Relaxed structures: R-3m Bi2GeTe4(0001) on P21/m PbTi3O7(001)

3 cells of Bi2GeTe4(0001) on 2 of PbTi3O7(001), with [1-100] along [1-10]; the film is strained by +1.5% and +1.3% in the plane and −0.9% along its normal. The learned potential PET-MAD placed the film on the substrate, for up to three pairs of terminations. DFT then relaxed up to 6 Å on each side of the interface, with the rest of the substrate held and the rest of the film rigid, and the same atoms of each slab alone.

The strained slab of R-3m Bi2GeTe4(0001) alone (12 Bi, 6 Ge and 24 Te atoms), relaxed in r2SCAN+rVV10:
42
Lattice="3.8079 6.5848 0 -3.8079 6.5848 0 0 0 38.4" pbc="T T F"
Te 0.937 4.913 6.796
Te -2.867 7.105 6.796
Te 0.938 9.303 6.794
Bi -0.332 2.718 8.506
Bi -0.332 7.112 8.508
Bi -0.334 11.498 8.507
Te -1.604 4.911 10.588
Te 2.205 7.107 10.59
Te -1.605 9.302 10.589
Ge 0.927 4.908 12.217
Ge -2.881 7.103 12.217
Ge 0.927 9.298 12.217
Te -0.34 2.714 13.856
Te -0.34 7.104 13.856
Te -0.34 11.494 13.856
Bi -1.613 4.908 15.921
Bi 2.195 7.103 15.921
Bi -1.613 9.298 15.921
Te 0.927 4.91 17.636
Te -2.881 7.105 17.636
Te 0.927 9.3 17.636
Te -0.335 2.712 20.756
Te -0.335 7.102 20.756
Te -0.335 11.492 20.756
Bi -1.608 4.908 22.474
Bi 2.2 7.103 22.474
Bi -1.608 9.298 22.474
Te 0.932 4.908 24.541
Te -2.876 7.103 24.541
Te 0.932 9.298 24.541
Ge -0.342 2.713 26.186
Ge -0.342 7.103 26.186
Ge -0.342 11.493 26.186
Te -1.607 4.911 27.812
Te 2.201 7.106 27.812
Te -1.607 9.301 27.812
Bi 0.929 4.909 29.895
Bi -2.879 7.104 29.895
Bi 0.929 9.299 29.895
Te -0.34 2.716 31.606
Te -0.34 7.106 31.606
Te -0.34 11.496 31.606

The interface (12 Bi, 6 Ge, 56 O, 8 Pb, 24 Te and 24 Ti atoms), relaxed in r2SCAN+rVV10:
130
Lattice="3.8079 6.5848 0 -3.8079 6.5848 0 0 0 61.44" pbc="T T F"
O -2.853 7.474 6.771
O 0.955 7.474 6.771
O 0.955 3.872 7.25
O 0.955 10.457 7.25
Ti -2.852 5.826 7.498
Ti 0.956 5.826 7.498
O -0.95 5.766 7.791
O 2.858 5.766 7.791
Ti 0.956 2.302 8.048
Ti 0.956 8.887 8.048
O -0.95 1.983 8.63
O -0.95 8.568 8.63
O -2.853 6.561 9.257
O 0.954 6.561 9.257
Ti -0.949 6.417 9.667
Ti 2.859 6.417 9.667
O 0.954 2.863 10.048
O 0.954 9.448 10.048
O -0.948 4.82 10.38
O -0.948 11.405 10.38
Ti -0.954 2.895 10.514
Ti -0.954 9.48 10.514
O -0.953 7.525 11.177
O 2.855 7.525 11.177
O -0.952 3.151 12.337
O -0.952 9.736 12.337
Pb 0.952 4.875 12.587
Pb 0.952 11.46 12.587
Ti -0.952 7.86 13.119
Ti 2.856 7.86 13.119
O -2.856 8.067 13.406
O 0.952 8.067 13.406
O -0.952 6.071 13.607
O 2.856 6.071 13.607
O 0.952 4.048 14.775
O 0.952 10.633 14.775
O -0.952 2.053 14.977
O -0.952 8.638 14.977
Ti 0.952 2.26 15.264
Ti 0.952 8.844 15.264
Pb -0.952 5.244 15.795
Pb 2.856 5.244 15.795
O -2.856 6.969 16.046
O 0.952 6.968 16.046
O 0.952 2.64 17.219
O 0.952 9.225 17.219
Ti -2.856 7.252 17.843
Ti 0.952 7.252 17.843
O -2.856 5.335 18.132
O 0.952 5.335 18.132
O -0.952 7.33 18.247
O 2.856 7.33 18.247
Ti 0.952 3.701 18.812
Ti 0.952 10.285 18.812
O -0.952 3.442 19.273
O -0.952 10.027 19.273
O -2.856 8.203 19.722
O 0.952 8.203 19.722
Ti -0.952 7.944 20.183
Ti 2.856 7.944 20.183
O 0.952 4.314 20.748
O 0.952 10.899 20.748
O -0.952 6.31 20.863
O 2.856 6.31 20.863
Ti -0.952 4.393 21.152
Ti -0.952 10.977 21.152
O -0.941 2.404 21.773
O -0.951 8.99 21.779
O -0.987 4.651 22.949
O -0.919 11.234 22.953
Pb -2.882 6.327 23.453
Pb 0.954 6.269 23.544
Ti -0.957 2.765 23.677
Ti -0.922 9.343 23.679
O 0.966 2.992 23.934
O 0.956 9.523 23.978
O -0.967 7.594 24.361
O 2.852 7.602 24.379
O -0.936 3.559 25.447
O -0.936 10.166 25.474
Ti 0.969 3.69 25.738
O 0.907 5.535 25.788
O -2.776 5.643 25.796
Ti 0.959 10.349 25.791
Pb -1.133 7.13 26.616
Pb 2.775 7.513 26.73
O 0.931 2.232 26.87
O 1.072 9.182 27.097
Te 0.399 3.588 29.837
Te 0.44 12.334 29.84
Te 0.416 7.91 29.901
Bi -0.828 5.736 31.584
Bi 2.973 7.948 31.57
Bi -0.871 10.142 31.561
Te 1.694 5.746 33.634
Te -2.134 7.964 33.649
Te 1.658 10.115 33.653
Ge 0.404 3.55 35.273
Ge 0.404 7.94 35.273
Ge 0.404 12.33 35.273
Te -0.863 5.746 36.913
Te 2.945 7.941 36.913
Te -0.863 10.136 36.913
Bi 1.672 5.745 38.978
Bi -2.136 7.94 38.978
Bi 1.672 10.135 38.978
Te 0.404 3.552 40.692
Te 0.404 7.942 40.692
Te 0.404 12.332 40.692
Te -0.858 5.744 43.813
Te 2.95 7.939 43.813
Te -0.858 10.134 43.813
Bi 1.677 5.745 45.53
Bi -2.131 7.94 45.53
Bi 1.677 10.135 45.53
Te 0.409 3.55 47.597
Te 0.409 7.94 47.597
Te 0.409 12.33 47.597
Ge -0.865 5.745 49.242
Ge 2.943 7.94 49.242
Ge -0.865 10.135 49.242
Te 1.679 5.748 50.869
Te -2.129 7.943 50.869
Te 1.679 10.138 50.869
Bi 0.406 3.551 52.951
Bi 0.406 7.941 52.951
Bi 0.406 12.331 52.951
Te -0.863 5.748 54.662
Te 2.946 7.943 54.662
Te -0.863 10.138 54.662
